Relaxed point defects in SrAl2SSeTe2 (R3m)

Each is one defect in a periodic cell, named by the atoms that it adds and removes. Nearby atoms may have rearranged, and its site needn't be the most stable one. Unless it was free, the lattice is the bulk crystal's, which may come from another functional.

One S vacancy (Al14S6Se7Sr7Te14, charge +2), relaxed in r2SCAN+rVV10:
48
Lattice="-10.574 3.6629 0 -2.1148 10.9888 0 0 -4.8839 -13.7392" pbc="T T T"
Sr -6.32 -1.186 -13.679
Sr -8.444 2.395 -13.682
Sr -4.258 2.45 -13.704
Sr -10.58 6.11 -13.548
S -8.619 -0.103 -12.179
S -4.079 -0.065 -12.181
S -10.685 3.511 -12.166
S -6.337 3.806 -12.182
S -2.203 3.841 -12.172
S -8.268 7.297 -12.179
Al -8.473 0.022 -10.021
Al -4.225 -0.016 -10.018
Al -10.541 3.629 -10.008
Al -6.299 3.671 -10.019
Al -2.153 3.671 -10.012
Al -8.422 7.364 -10.02
Te -8.429 2.435 -8.864
Te -4.234 2.429 -8.852
Te -10.572 6.108 -8.936
Te -8.459 9.783 -8.872
Te -2.114 -1.055 -8.669
Te -6.476 6.027 -8.693
Te -1.97 6.024 -8.671
Al -4.223 7.332 -8.192
Te -4.295 0.026 -5.252
Te -2.124 3.648 -5.258
Te -10.521 3.667 -5.26
Te -6.357 3.655 -5.293
Te -8.484 7.347 -5.299
Te -4.258 7.326 -5.315
Te -10.538 11.006 -5.341
Al -2.023 6.098 -4.16
Al -4.246 9.868 -4.188
Al -8.433 2.4 -4.082
Al -4.264 2.464 -4.099
Al -6.475 6.045 -4.094
Al -10.572 6.106 -4.124
Al -8.51 9.751 -4.076
Se -2.122 6.392 -1.895
Se -4.269 9.685 -1.906
Se -8.239 2.311 -1.805
Se -4.252 2.49 -1.807
Se -10.516 6.106 -1.832
Se -6.319 6.119 -1.818
Se -8.694 9.646 -1.798
Sr -10.469 3.555 -0.368
Sr -2.086 3.866 -0.373
Sr -6.482 10.91 -0.351

One S vacancy (Al14S6Se7Sr7Te14, charge +1, atomic moments summing to 0.4 μB), relaxed in r2SCAN+rVV10:
48
Lattice="-10.574 3.6629 0 -2.1148 10.9888 0 0 -4.8839 -13.7392" pbc="T T T"
Sr -6.315 -1.187 -13.672
Sr -8.451 2.384 -13.691
Sr -4.254 2.447 -13.7
Sr -10.566 6.121 -13.536
S -8.609 -0.112 -12.192
S -4.085 -0.055 -12.192
S -10.654 3.536 -12.191
S -6.357 3.774 -12.22
S -2.204 3.832 -12.184
S -8.262 7.312 -12.193
Al -8.496 -0.055 -10.017
Al -4.186 0.045 -10.017
Al -6.393 3.64 -10.047
Al -10.536 3.689 -10.023
Al -2.162 3.697 -10.011
Al -8.418 7.361 -10.022
Te -10.562 6.165 -8.964
Te -8.479 2.365 -8.903
Te -4.284 2.477 -8.887
Te -8.41 9.79 -8.903
Te -6.571 5.931 -8.75
Te -2.065 -0.898 -8.716
Te -1.957 5.99 -8.688
Al -4.298 7.387 -8.288
Te -10.532 3.652 -5.252
Te -6.345 3.66 -5.285
Te -8.461 7.333 -5.284
Te -10.547 10.995 -5.327
Te -4.273 0.009 -5.244
Te -2.115 3.66 -5.237
Te -4.238 7.307 -5.222
Al -4.24 9.818 -4.151
Al -8.426 2.401 -4.09
Al -4.252 2.454 -4.098
Al -10.564 6.098 -4.125
Al -6.423 6.06 -4.069
Al -2.044 6.111 -4.105
Al -8.504 9.748 -4.083
Se -4.259 9.707 -1.862
Se -8.238 2.313 -1.812
Se -4.245 2.486 -1.804
Se -10.53 6.1 -1.832
Se -6.328 6.105 -1.789
Se -2.085 6.362 -1.832
Se -8.685 9.648 -1.804
Sr -10.449 3.554 -0.349
Sr -2.084 3.844 -0.322
Sr -6.49 10.904 -0.331

One Se vacancy (Al14S7Se6Sr7Te14, charge +2), relaxed in r2SCAN+rVV10:
48
Lattice="-10.574 3.6629 0 -2.1148 10.9888 0 0 -4.8839 -13.7392" pbc="T T T"
Sr -2.138 -1.401 -13.406
Sr -4.321 2.542 -13.412
Sr -10.45 6.182 -13.422
S -8.484 -0.017 -12.112
S -4.284 -0.004 -12.121
S -10.547 3.621 -12.14
S -6.524 3.794 -12.137
S -4.235 7.073 -12.055
S -8.24 7.419 -12.143
S -2.085 3.755 -12.045
Al -8.354 0.044 -9.954
Al -10.544 3.637 -9.968
Al -6.388 3.716 -9.977
Al -8.395 7.348 -9.983
Al -4.24 0.001 -9.947
Al -2.102 3.593 -9.878
Al -4.313 7.308 -9.903
Te -2.115 -1.215 -8.824
Te -8.454 2.445 -8.776
Te -4.285 2.447 -8.822
Te -10.516 6.083 -8.832
Te -8.433 9.751 -8.767
Te -6.378 6.091 -8.713
Te -2.097 6.107 -8.722
Al -2.129 6.096 -5.789
Te -2.124 3.489 -5.405
Te -4.382 7.41 -5.395
Te -10.446 11.068 -5.366
Te -10.577 3.68 -5.206
Te -6.382 3.664 -5.199
Te -8.463 7.308 -5.191
Te -4.238 0 -5.126
Al -8.514 2.44 -4.037
Al -4.272 2.473 -4.047
Al -10.58 6.124 -4.039
Al -6.341 6.076 -4.036
Al -8.493 9.725 -4.037
Al -4.2 9.767 -4.047
Se -4.098 2.626 -1.773
Se -10.726 6.202 -1.757
Se -6.163 6.2 -1.76
Se -4.121 9.56 -1.771
Se -8.685 9.797 -1.762
Se -10.598 13.271 -1.755
Sr -6.336 10.985 -0.237
Sr -10.551 3.674 -0.068
Sr -6.368 3.696 -0.083
Sr -8.465 7.293 -0.08

One Se vacancy (Al14S7Se6Sr7Te14, charge +1, atomic moments summing to 0.4 μB), relaxed in r2SCAN+rVV10:
48
Lattice="-10.574 3.6629 0 -2.1148 10.9888 0 0 -4.8839 -13.7392" pbc="T T T"
Sr -2.141 -1.373 -13.464
Sr -4.346 2.543 -13.435
Sr -10.445 6.184 -13.441
S -8.47 0.005 -12.138
S -4.271 0.004 -12.122
S -10.557 3.625 -12.142
S -2.099 3.724 -12.089
S -6.531 3.796 -12.132
S -4.281 7.114 -12.118
S -8.25 7.416 -12.136
Al -8.403 0.038 -9.976
Al -10.557 3.648 -9.968
Al -6.397 3.716 -9.97
Al -4.299 7.305 -9.96
Al -8.398 7.353 -9.974
Al -4.246 0.006 -9.947
Al -2.111 3.634 -9.917
Te -2.122 -1.224 -8.834
Te -8.467 2.447 -8.778
Te -4.28 2.456 -8.83
Te -10.534 6.102 -8.841
Te -2.119 6.123 -8.828
Te -8.459 9.767 -8.779
Te -6.367 6.1 -8.723
Al -2.05 6.04 -5.696
Te -4.395 7.438 -5.37
Te -2.163 3.333 -5.35
Te -10.347 11.163 -5.307
Te -10.523 3.633 -5.174
Te -6.329 3.728 -5.162
Te -8.507 7.298 -5.164
Te -4.24 -0.063 -5.104
Al -4.184 9.737 -4.051
Al -4.272 2.408 -4.038
Al -8.415 2.47 -4.004
Al -10.612 6.058 -4.041
Al -6.318 6.148 -4.043
Al -8.493 9.727 -4.041
Se -4.133 2.604 -1.755
Se -4.12 9.575 -1.759
Se -8.694 9.785 -1.753
Se -10.718 6.187 -1.748
Se -6.179 6.201 -1.748
Se -10.587 13.304 -1.713
Sr -6.354 10.977 -0.25
Sr -10.559 3.68 -0.056
Sr -6.363 3.705 -0.069
Sr -8.473 7.297 -0.088

One Te vacancy (Al14S7Se7Sr7Te13, charge +2), loosely relaxed in r2SCAN+rVV10:
48
Lattice="-10.574 3.6629 0 -2.1148 10.9888 0 0 -4.8839 -13.7392" pbc="T T T"
Sr -10.568 6.128 -13.732
Sr -4.235 2.441 -13.458
S -8.44 -0.028 -12.201
S -10.556 3.658 -12.192
S -8.447 7.325 -12.169
S -4.238 7.327 -12.203
S -4.199 -0.087 -12.14
S -6.442 3.668 -12.129
S -2.061 3.726 -12.139
Al -8.439 -0.005 -10.029
Al -4.204 -0.029 -9.969
Al -10.562 3.654 -10.02
Al -6.353 3.67 -9.96
Al -2.073 3.692 -9.968
Al -8.43 7.324 -10.002
Al -4.205 7.327 -10.033
Te -4.211 2.438 -8.855
Te -2.095 -1.244 -8.835
Te -8.469 2.418 -8.833
Te -10.55 6.088 -8.841
Te -6.312 6.115 -8.835
Te -2.102 6.13 -8.834
Te -8.457 9.759 -8.829
Te -4.215 0.09 -5.307
Te -6.458 3.629 -5.3
Te -10.611 3.655 -5.323
Te -2.161 3.707 -5.35
Te -8.425 7.35 -5.34
Te -10.542 10.912 -5.305
Al -10.585 6.127 -4.242
Al -8.544 2.329 -4.08
Al -4.318 2.524 -4.095
Al -8.365 9.783 -4.071
Al -2.137 -0.402 -3.768
Al -7.024 5.726 -3.806
Al -1.512 5.731 -3.81
Se -10.574 6.1 -1.949
Se -4.166 2.392 -1.835
Se -8.449 2.488 -1.821
Se -6.166 6.176 -1.807
Se -2.254 6.214 -1.775
Se -4.238 9.57 -1.795
Se -8.5 9.746 -1.81
Sr -0.013 0.019 -0.032
Sr -6.304 3.643 -0.023
Sr -2.082 3.666 -0.031
Sr -8.465 7.286 -0.038
Sr -6.359 10.96 -0.002

One Te vacancy (Al14S7Se7Sr7Te13, charge -2), relaxed in r2SCAN+rVV10:
48
Lattice="-10.574 3.6629 0 -2.1148 10.9888 0 0 -4.8839 -13.7392" pbc="T T T"
Sr -8.51 2.446 -13.721
Sr -4.273 2.437 -13.682
S -2.12 -3.557 -12.214
S -10.691 3.702 -12.215
S -8.571 7.223 -12.179
S -4.209 -0.065 -12.143
S -8.457 -0.02 -12.116
S -6.394 3.684 -12.11
S -2.09 3.671 -12.143
Al -10.596 3.687 -10.055
Al -4.219 7.355 -10.059
Al -8.462 -0.007 -9.959
Al -4.22 -0.027 -9.987
Al -6.346 3.668 -9.955
Al -2.101 3.664 -9.985
Al -8.478 7.309 -10.025
Te -2.095 -1.233 -8.816
Te -4.227 2.421 -8.823
Te -8.498 2.454 -8.835
Te -10.575 6.091 -8.807
Te -6.328 6.134 -8.835
Te -2.154 6.11 -8.81
Te -8.458 9.736 -8.818
Te -3.966 -0.203 -5.157
Te -6.166 3.554 -5.21
Te -2.015 3.619 -5.224
Te -10.34 3.695 -5.226
Te -10.399 10.93 -5.234
Te -8.213 7.247 -5.13
Al -8.276 2.305 -4.138
Al -3.991 2.304 -4.147
Al -10.486 6.149 -4.128
Al -8.34 9.744 -4.105
Al -6.021 5.941 -3.951
Al -3.834 9.615 -4.027
Al -3.677 7.052 -3.793
Se -2.34 6.234 -1.997
Se -4.296 2.366 -1.835
Se -8.452 2.501 -1.826
Se -10.549 6.105 -1.803
Se -8.441 9.727 -1.779
Se -4.242 9.779 -1.7
Se -6.428 6.048 -1.635
Sr -2.175 3.741 -0.273
Sr -10.684 10.975 -0.245
Sr -6.349 3.599 0.001
Sr -10.571 3.681 -0.045
Sr -6.364 10.99 -0.022

One Te vacancy (Al14S7Se7Sr7Te13, charge +1, atomic moments summing to 0.4 μB), loosely relaxed in r2SCAN+rVV10:
48
Lattice="-10.574 3.6629 0 -2.1148 10.9888 0 0 -4.8839 -13.7392" pbc="T T T"
Sr -6.34 -1.152 -13.695
Sr -2.198 -1.127 -13.659
Sr -4.235 2.439 -13.726
Sr -8.446 2.461 -13.646
S -8.557 -0.019 -12.173
S -6.32 3.717 -12.176
S -10.588 3.813 -12.218
S -2.186 3.828 -12.204
S -8.487 7.342 -12.2
S -4.37 7.337 -12.229
S -4.29 0.076 -12.108
Al -4.266 7.348 -10.055
Al -8.508 0.019 -9.997
Al -10.593 3.736 -10.045
Al -6.341 3.722 -10.003
Al -2.133 3.743 -10.027
Al -8.47 7.356 -10.024
Al -4.258 0.056 -9.942
Te -2.124 -1.201 -8.89
Te -8.485 2.483 -8.893
Te -10.606 6.16 -8.867
Te -4.234 2.513 -8.828
Te -6.363 6.149 -8.842
Te -2.178 6.154 -8.828
Te -8.502 9.793 -8.84
Te -10.499 3.438 -5.447
Te -4.15 0.134 -5.317
Te -8.163 7.258 -5.304
Te -6.333 3.587 -5.241
Te -10.588 10.66 -5.164
Te -1.875 3.63 -5.103
Al -8.369 2.132 -4.251
Al -10.25 5.926 -4.315
Al -8.297 9.682 -4.303
Al -4.136 2.571 -4.056
Al -2.038 -0.57 -3.988
Al -7.621 5.099 -3.353
Al -11.115 8.761 -3.023
Se -8.473 2.875 -2.013
Se -10.612 6.427 -1.972
Se -8.793 9.669 -1.988
Se -4.262 9.703 -1.865
Se -4.252 2.441 -1.765
Se -6.347 6.188 -1.775
Se -2.176 6.173 -1.806
Sr -0.119 0.149 -0.073
Sr -6.466 10.959 -0.112
Sr -10.674 11.175 -0.05

One Al vacancy (Al13S7Se7Sr7Te14, charge -2, atomic moments summing to 0.6 μB), relaxed in r2SCAN+rVV10:
48
Lattice="-10.574 3.6629 0 -2.1148 10.9888 0 0 -4.8839 -13.7392" pbc="T T T"
Sr -2.107 -1.143 -13.698
Sr -6.277 6.225 -13.404
Sr -2.208 6.227 -13.444
S -4.315 0.101 -12.274
S -10.457 3.762 -12.268
S -8.376 0.038 -12.151
S -6.33 3.61 -12.159
S -2.109 3.61 -12.17
S -8.578 7.378 -12.117
S -2.113 -3.37 -11.953
Al -4.161 -0.076 -10.106
Al -10.554 3.549 -10.099
Al -8.446 -0.169 -9.968
Al -6.368 3.629 -9.967
Al -2.067 3.642 -9.977
Al -8.403 7.17 -9.938
Te -2.087 -1.599 -9.435
Te -8.477 2.307 -8.888
Te -4.208 2.336 -8.892
Te -10.597 5.944 -8.882
Te -8.357 9.686 -8.88
Te -6.376 5.97 -8.847
Te -1.982 5.951 -8.819
Te -4.258 7.403 -5.25
Te -4.233 0.018 -5.224
Te -10.626 3.682 -5.23
Te -6.371 3.657 -5.231
Te -2.16 3.664 -5.232
Te -8.508 7.366 -5.22
Te -10.566 11.029 -5.206
Al -6.374 6.122 -4.118
Al -2.151 6.128 -4.114
Al -4.266 2.445 -4.011
Al -8.511 2.478 -4.027
Al -10.619 6.117 -4.031
Al -8.462 9.796 -4.009
Al -4.264 9.811 -3.972
Se -8.61 2.581 -1.753
Se -10.59 6.111 -1.756
Se -6.311 6.11 -1.841
Se -2.109 6.136 -1.838
Se -4.213 2.415 -1.737
Se -8.321 9.866 -1.735
Se -4.25 9.932 -1.695
Sr -8.416 7.338 -0.057
Sr -4.222 7.403 -0.079
Sr -10.564 11.056 -0.093
Sr -6.367 3.66 -0.043

One interstitial S atom (Al14S8Se7Sr7Te14, charge -2), relaxed in r2SCAN+rVV10:
50
Lattice="-10.574 3.6629 0 -2.1148 10.9888 0 0 -4.8839 -13.7392" pbc="T T T"
Sr -8.462 2.439 -13.683
Sr -6.187 -1.274 -13.424
Sr -2.251 -1.326 -13.431
Sr -6.368 6.275 -13.424
S -2.11 3.659 -12.304
S -4.204 0.545 -12.221
S -3.778 7.026 -12.223
S -8.931 7.088 -12.21
S -8.418 0 -12.138
S -10.599 3.613 -12.134
S -6.371 3.699 -12.146
S -4.209 -2.43 -11.196
Al -4.207 -0.256 -10.173
Al -8.209 7.472 -10.173
Al -4.453 7.451 -10.174
Al -2.099 3.665 -10.119
Al -8.55 -0.03 -9.963
Al -6.255 3.595 -9.971
Al -10.543 3.765 -9.96
Te -8.45 2.439 -8.855
Te -4.158 2.372 -8.902
Te -2.205 6.081 -8.894
Te -10.538 6.193 -8.899
Te -2.019 -1.178 -8.776
Te -6.344 5.997 -8.785
Te -8.54 9.825 -8.791
Te -4.263 0.036 -5.25
Te -2.14 3.626 -5.257
Te -10.542 3.689 -5.192
Te -6.314 3.666 -5.243
Te -8.468 7.33 -5.195
Te -4.27 7.345 -5.193
Te -10.584 10.954 -5.184
Al -8.424 2.434 -4.062
Al -2.16 6.055 -4.073
Al -4.26 9.816 -4.077
Al -4.241 2.442 -3.982
Al -10.603 6.137 -4.004
Al -6.382 6.077 -4.006
Al -8.439 9.761 -4.001
Se -8.174 2.337 -1.807
Se -2.328 5.913 -1.812
Se -4.284 10.072 -1.819
Se -4.238 2.444 -1.707
Se -6.427 5.966 -1.733
Se -10.656 6.247 -1.731
Se -8.286 9.762 -1.73
Sr -10.323 3.616 -0.222
Sr -4.314 7.568 -0.231
Sr -10.726 10.791 -0.213

One interstitial S atom (Al14S8Se7Sr7Te14, charge -1, atomic moments summing to 0.7 μB), loosely relaxed in r2SCAN+rVV10:
50
Lattice="-10.574 3.6629 0 -2.1148 10.9888 0 0 -4.8839 -13.7392" pbc="T T T"
Sr -8.48 2.455 -13.686
Sr -6.235 -1.251 -13.457
Sr -2.255 -1.293 -13.509
Sr -6.446 6.225 -13.515
S -2.182 3.752 -12.28
S -8.496 -0.006 -12.155
S -4.204 0.518 -12.231
S -8.919 7.11 -12.22
S -10.632 3.61 -12.126
S -6.371 3.694 -12.145
S -3.917 7.014 -12.096
S -4.08 -2.478 -11.266
Al -4.088 -0.192 -10.165
Al -8.152 7.391 -10.199
Al -2.069 3.662 -10.095
Al -8.503 -0.022 -9.981
Al -6.227 3.581 -9.978
Al -10.505 3.752 -9.957
Al -4.36 7.412 -9.958
Te -4.124 2.371 -8.885
Te -10.501 6.183 -8.896
Te -8.423 9.779 -8.908
Te -8.411 2.424 -8.844
Te -2.12 6.071 -8.838
Te -1.987 -1.162 -8.722
Te -6.33 5.979 -8.745
Te -4.268 0.033 -5.25
Te -2.141 3.625 -5.255
Te -10.541 3.687 -5.189
Te -6.318 3.662 -5.233
Te -8.469 7.33 -5.199
Te -4.27 7.343 -5.192
Te -10.577 10.96 -5.2
Al -8.427 2.43 -4.058
Al -2.151 6.058 -4.089
Al -4.262 9.817 -4.092
Al -4.242 2.44 -3.991
Al -10.602 6.136 -4.017
Al -6.384 6.078 -4.011
Al -8.449 9.758 -4.013
Se -8.239 2.363 -1.788
Se -2.334 5.932 -1.824
Se -4.331 10.06 -1.825
Se -4.271 2.443 -1.709
Se -6.455 5.979 -1.735
Se -10.671 6.269 -1.738
Se -8.383 9.767 -1.735
Sr -10.397 3.66 -0.261
Sr -4.333 7.556 -0.253
Sr -10.779 10.823 -0.18

One interstitial Se atom (Al14S7Se8Sr7Te14, charge -2), relaxed in r2SCAN+rVV10:
50
Lattice="-10.574 3.6629 0 -2.1148 10.9888 0 0 -4.8839 -13.7392" pbc="T T T"
Sr -8.463 2.438 -13.695
Sr -6.196 -1.271 -13.475
Sr -2.245 -1.32 -13.492
Sr -6.37 6.269 -13.481
S -4.212 0.586 -12.255
S -2.11 3.657 -12.344
S -3.746 7.006 -12.259
S -8.416 -0.008 -12.165
S -10.611 3.609 -12.163
S -6.37 3.71 -12.178
S -8.964 7.063 -12.243
Se -4.212 -2.426 -11.281
Al -4.211 -0.169 -10.186
Al -2.098 3.666 -10.164
Al -8.289 7.432 -10.183
Al -4.377 7.412 -10.188
Al -8.53 -0.03 -9.989
Al -6.27 3.61 -10.003
Al -10.549 3.744 -9.988
Te -8.45 2.435 -8.878
Te -4.163 2.393 -8.928
Te -2.187 6.073 -8.914
Te -10.556 6.177 -8.919
Te -2.016 -1.173 -8.795
Te -6.345 5.997 -8.813
Te -8.545 9.829 -8.801
Te -4.267 0.036 -5.29
Te -2.136 3.63 -5.292
Te -6.317 3.667 -5.287
Te -10.539 3.694 -5.229
Te -8.469 7.332 -5.244
Te -4.275 7.348 -5.232
Te -10.586 10.954 -5.228
Al -8.424 2.432 -4.105
Al -2.162 6.06 -4.116
Al -4.26 9.821 -4.122
Al -4.244 2.444 -4.031
Al -10.598 6.141 -4.042
Al -6.389 6.078 -4.046
Al -8.443 9.758 -4.043
Se -8.168 2.322 -1.852
Se -2.346 5.917 -1.857
Se -4.276 10.09 -1.866
Se -4.243 2.446 -1.758
Se -6.439 5.972 -1.772
Se -10.643 6.253 -1.768
Se -8.287 9.745 -1.771
Sr -10.308 3.614 -0.269
Sr -4.322 7.584 -0.282
Sr -10.734 10.776 -0.262

One interstitial Te atom (Al14S7Se7Sr7Te15, charge -2), loosely relaxed in r2SCAN+rVV10:
50
Lattice="-10.574 3.6629 0 -2.1148 10.9888 0 0 -4.8839 -13.7392" pbc="T T T"
Sr -10.723 6.109 -13.686
Sr -2.064 -1.3 -13.642
Sr -6.308 -1.377 -13.466
Sr -12.292 9.64 -13.548
S -2.624 3.457 -12.353
S -1.688 -3.755 -12.256
S -4.157 0.053 -12.196
S -6.343 3.681 -12.228
S -8.218 0.38 -12.146
S -10.534 3.729 -12.131
S -10.389 8.121 -11.571
Te -7.006 7.419 -11.445
Al -1.773 3.796 -10.357
Al -4.551 7.208 -10.169
Al -4.153 -0.001 -10.011
Al -8.432 0.079 -9.989
Al -10.518 3.636 -9.951
Al -6.159 3.639 -10.03
Al -8.967 7.655 -9.938
Te -4.063 2.387 -8.956
Te -2.073 6.114 -8.999
Te -2.087 -1.354 -8.931
Te -8.378 2.507 -8.84
Te -10.659 6.013 -8.685
Te -8.442 9.96 -8.694
Te -5.908 5.722 -8.452
Te -10.469 3.63 -5.272
Te -6.28 3.551 -5.274
Te -4.147 -0.042 -5.194
Te -2.067 3.591 -5.246
Te -8.436 7.314 -5.211
Te -4.182 7.253 -5.243
Te -10.539 10.939 -5.24
Al -6.329 5.998 -4.116
Al -2.072 6.023 -4.081
Al -4.116 9.705 -4.109
Al -8.391 2.383 -4.05
Al -4.179 2.406 -4.02
Al -10.543 6.044 -4.025
Al -8.418 9.756 -4.04
Se -6.567 5.847 -1.855
Se -3.799 9.62 -1.863
Se -8.262 2.348 -1.781
Se -2.064 5.951 -1.805
Se -8.399 9.935 -1.756
Se -4.214 2.467 -1.742
Se -10.582 5.959 -1.75
Sr -4.434 7.128 -0.268
Sr -5.917 10.857 -0.24
Sr -8.488 7.453 -0.106

One interstitial Te atom (Al14S7Se7Sr7Te15, charge -1, atomic moments summing to 0.6 μB), loosely relaxed in r2SCAN+rVV10:
50
Lattice="-10.574 3.6629 0 -2.1148 10.9888 0 0 -4.8839 -13.7392" pbc="T T T"
Sr -10.746 6.1 -13.735
Sr -2.05 -1.293 -13.65
Sr -12.336 9.632 -13.589
Sr -6.346 -1.383 -13.498
S -2.627 3.442 -12.341
S -6.356 3.651 -12.277
S -4.187 -0.034 -12.166
S -8.261 0.386 -12.156
S -3.841 7.226 -12.23
S -10.533 3.745 -12.132
S -10.359 8.125 -11.622
Te -6.985 7.317 -11.235
Al -1.73 3.775 -10.384
Al -6.128 3.547 -10.107
Al -4.186 7.232 -10.064
Al -4.149 -0.024 -9.983
Al -8.381 0.144 -9.997
Al -10.491 3.679 -9.959
Al -9.039 7.721 -9.901
Te -4.046 2.393 -8.953
Te -1.969 6.091 -8.959
Te -2.035 -1.322 -8.889
Te -8.35 2.555 -8.839
Te -5.923 5.776 -8.658
Te -10.674 6.035 -8.663
Te -8.451 10.002 -8.654
Te -10.493 3.629 -5.274
Te -6.278 3.574 -5.287
Te -4.159 -0.028 -5.186
Te -2.088 3.59 -5.241
Te -4.207 7.249 -5.24
Te -8.443 7.316 -5.2
Te -10.551 10.942 -5.241
Al -8.405 2.394 -4.081
Al -6.342 6 -4.101
Al -2.084 6.023 -4.089
Al -4.138 9.707 -4.103
Al -4.192 2.413 -4.002
Al -10.558 6.044 -4.036
Al -8.429 9.766 -4.043
Se -8.287 2.354 -1.809
Se -6.579 5.832 -1.841
Se -10.615 5.938 -1.76
Se -2.085 5.937 -1.813
Se -3.856 9.598 -1.849
Se -8.413 9.95 -1.759
Se -4.224 2.475 -1.715
Sr -4.434 7.088 -0.259
Sr -8.519 7.447 -0.157
Sr -5.958 10.864 -0.226

One interstitial Al atom (Al15S7Se7Sr7Te14, charge +2, atomic moments summing to 0.4 μB), relaxed in r2SCAN+rVV10:
50
Lattice="-10.574 3.6629 0 -2.1148 10.9888 0 0 -4.8839 -13.7392" pbc="T T T"
Sr -2.165 -1.182 -13.728
Sr -8.474 2.446 -12.825
S -4.304 0.036 -12.176
S -2.113 3.665 -12.162
S -8.46 7.259 -12.184
S -4.175 7.358 -12.184
S -8.474 -0.253 -12.083
S -10.79 3.814 -12.069
S -6.135 3.795 -12.101
Al -4.235 0.008 -10.002
Al -2.099 3.668 -9.991
Al -8.441 7.307 -10.011
Al -4.207 7.339 -10.009
Al -8.456 -0.116 -9.909
Al -10.656 3.731 -9.897
Al -6.231 3.721 -9.926
Te -8.446 2.438 -8.979
Te -2.154 -1.237 -8.808
Te -4.19 2.423 -8.799
Te -6.326 6.143 -8.8
Te -2.152 6.085 -8.786
Te -10.556 6.154 -8.768
Te -8.423 9.723 -8.798
Te -4.094 0.149 -5.331
Te -10.628 3.474 -5.346
Te -6.355 3.609 -5.304
Te -2.137 3.713 -5.313
Te -4.223 7.285 -5.278
Te -10.573 11.024 -5.312
Te -8.475 7.33 -5.176
Al -10.72 5.905 -4.279
Al -8.339 9.975 -4.275
Al -6.237 5.987 -4.21
Al -8.49 2.418 -4.116
Al -4.193 2.507 -4.111
Al -2.064 6.106 -4.112
Al -4.263 9.71 -4.115
Al -8.52 7.353 -2.525
Se -10.476 6.201 -1.865
Se -8.45 9.619 -1.862
Se -8.434 2.451 -1.831
Se -4.229 2.479 -1.821
Se -2.132 6.088 -1.826
Se -6.551 6.197 -1.839
Se -4.256 9.79 -1.83
Sr -10.611 11.014 -0.051
Sr -2.121 10.951 -0.054
Sr -6.351 3.608 -0.004
Sr -4.199 7.35 -0.042
Sr -6.301 11.035 -0.023

S in place of one Sr atom (Al14S8Se7Sr6Te14, charge +2), relaxed in r2SCAN+rVV10:
49
Lattice="-10.574 3.6629 0 -2.1148 10.9888 0 0 -4.8839 -13.7392" pbc="T T T"
Sr -2.191 -1.32 -13.57
Sr -6.416 -1.107 -13.561
Sr -4.111 2.449 -13.572
Sr -6.298 6.094 -13.563
Sr -10.588 6.166 -13.568
Sr -8.499 2.421 -13.549
S -8.695 -0.089 -12.211
S -2.089 3.908 -12.214
S -4.054 7.188 -12.21
S -4.242 0.007 -12.074
S -6.329 3.603 -12.116
S -10.658 3.692 -12.127
S -8.412 7.373 -12.123
Al -8.523 -0.02 -10.057
Al -2.103 3.741 -10.059
Al -4.18 7.293 -10.055
Al -10.586 3.673 -9.952
Al -4.236 0.015 -9.899
Al -6.327 3.667 -9.94
Al -8.443 7.348 -9.946
Te -2.123 -1.263 -8.826
Te -8.467 2.423 -8.849
Te -4.196 2.473 -8.811
Te -10.591 6.127 -8.849
Te -6.325 6.12 -8.83
Te -2.122 6.109 -8.767
Te -8.507 9.791 -8.818
Te -10.608 3.678 -5.399
Te -4.284 0.008 -5.193
Te -6.345 3.71 -5.198
Te -2.18 3.676 -5.187
Te -4.233 7.302 -5.188
Te -8.475 7.353 -5.189
Te -10.584 10.988 -5.181
Al -8.512 2.482 -4.273
Al -10.616 6.078 -4.264
Al -4.236 9.783 -4.254
Al -4.281 2.433 -3.967
Al -6.375 6.135 -3.967
Al -2.124 6.102 -3.962
Al -8.491 9.771 -3.946
Se -8.71 2.648 -1.837
Se -10.614 5.815 -1.828
Se -3.962 9.889 -1.83
Se -4.386 2.419 -1.694
Se -2.018 6.008 -1.689
Se -6.32 6.249 -1.693
Se -8.459 9.772 -1.671
S -10.571 3.679 -1.052

S in place of one Sr atom (Al14S8Se7Sr6Te14, charge +4), loosely relaxed in r2SCAN+rVV10:
49
Lattice="-10.574 3.6629 0 -2.1148 10.9888 0 0 -4.8839 -13.7392" pbc="T T T"
Sr -6.426 -1.105 -13.693
Sr -8.549 2.42 -13.691
S -2.39 5.967 -12.86
S -10.732 3.754 -12.274
S -8.397 7.349 -12.265
S -4.141 -0.041 -12.25
S -6.32 3.565 -12.231
S -8.882 -0.17 -12.058
S -2.274 4.054 -12.061
S -4.031 6.961 -12.073
Al -4.217 0.008 -10.084
Al -10.609 3.674 -10.106
Al -6.336 3.653 -10.069
Al -8.438 7.372 -10.095
Al -8.52 -0.007 -9.847
Al -2.146 3.771 -9.726
Al -4.172 7.262 -9.735
Te -2.129 -1.221 -8.893
Te -8.496 2.485 -8.916
Te -10.561 6.126 -8.944
Te -6.383 6.085 -8.874
Te -8.447 9.79 -8.892
Te -4.252 2.422 -8.849
Te -2.099 6.13 -8.544
Te -10.616 3.666 -5.508
Te -6.263 3.756 -5.293
Te -8.394 7.391 -5.302
Te -4.174 0.004 -5.139
Te -2.028 3.66 -5.072
Te -4.162 7.395 -5.125
Te -10.536 11.125 -5.115
Al -8.487 2.68 -4.269
Al -10.417 5.997 -4.262
Al -6.317 6.164 -4.072
Al -8.446 9.79 -4.052
Al -4.24 2.458 -4.04
Al -2.061 6.15 -4.004
Al -4.125 9.847 -3.997
Se -8.908 3.246 -1.933
Se -10.183 5.308 -1.93
Se -6.434 6.2 -1.778
Se -8.676 9.683 -1.768
Se -4.432 2.442 -1.747
Se -2.015 5.978 -1.717
Se -3.973 9.859 -1.663
Sr -4.226 7.273 -0.164
Sr -6.418 10.841 -0.217
Sr -2.12 3.476 -0.115
Sr -10.635 11.148 -0.05
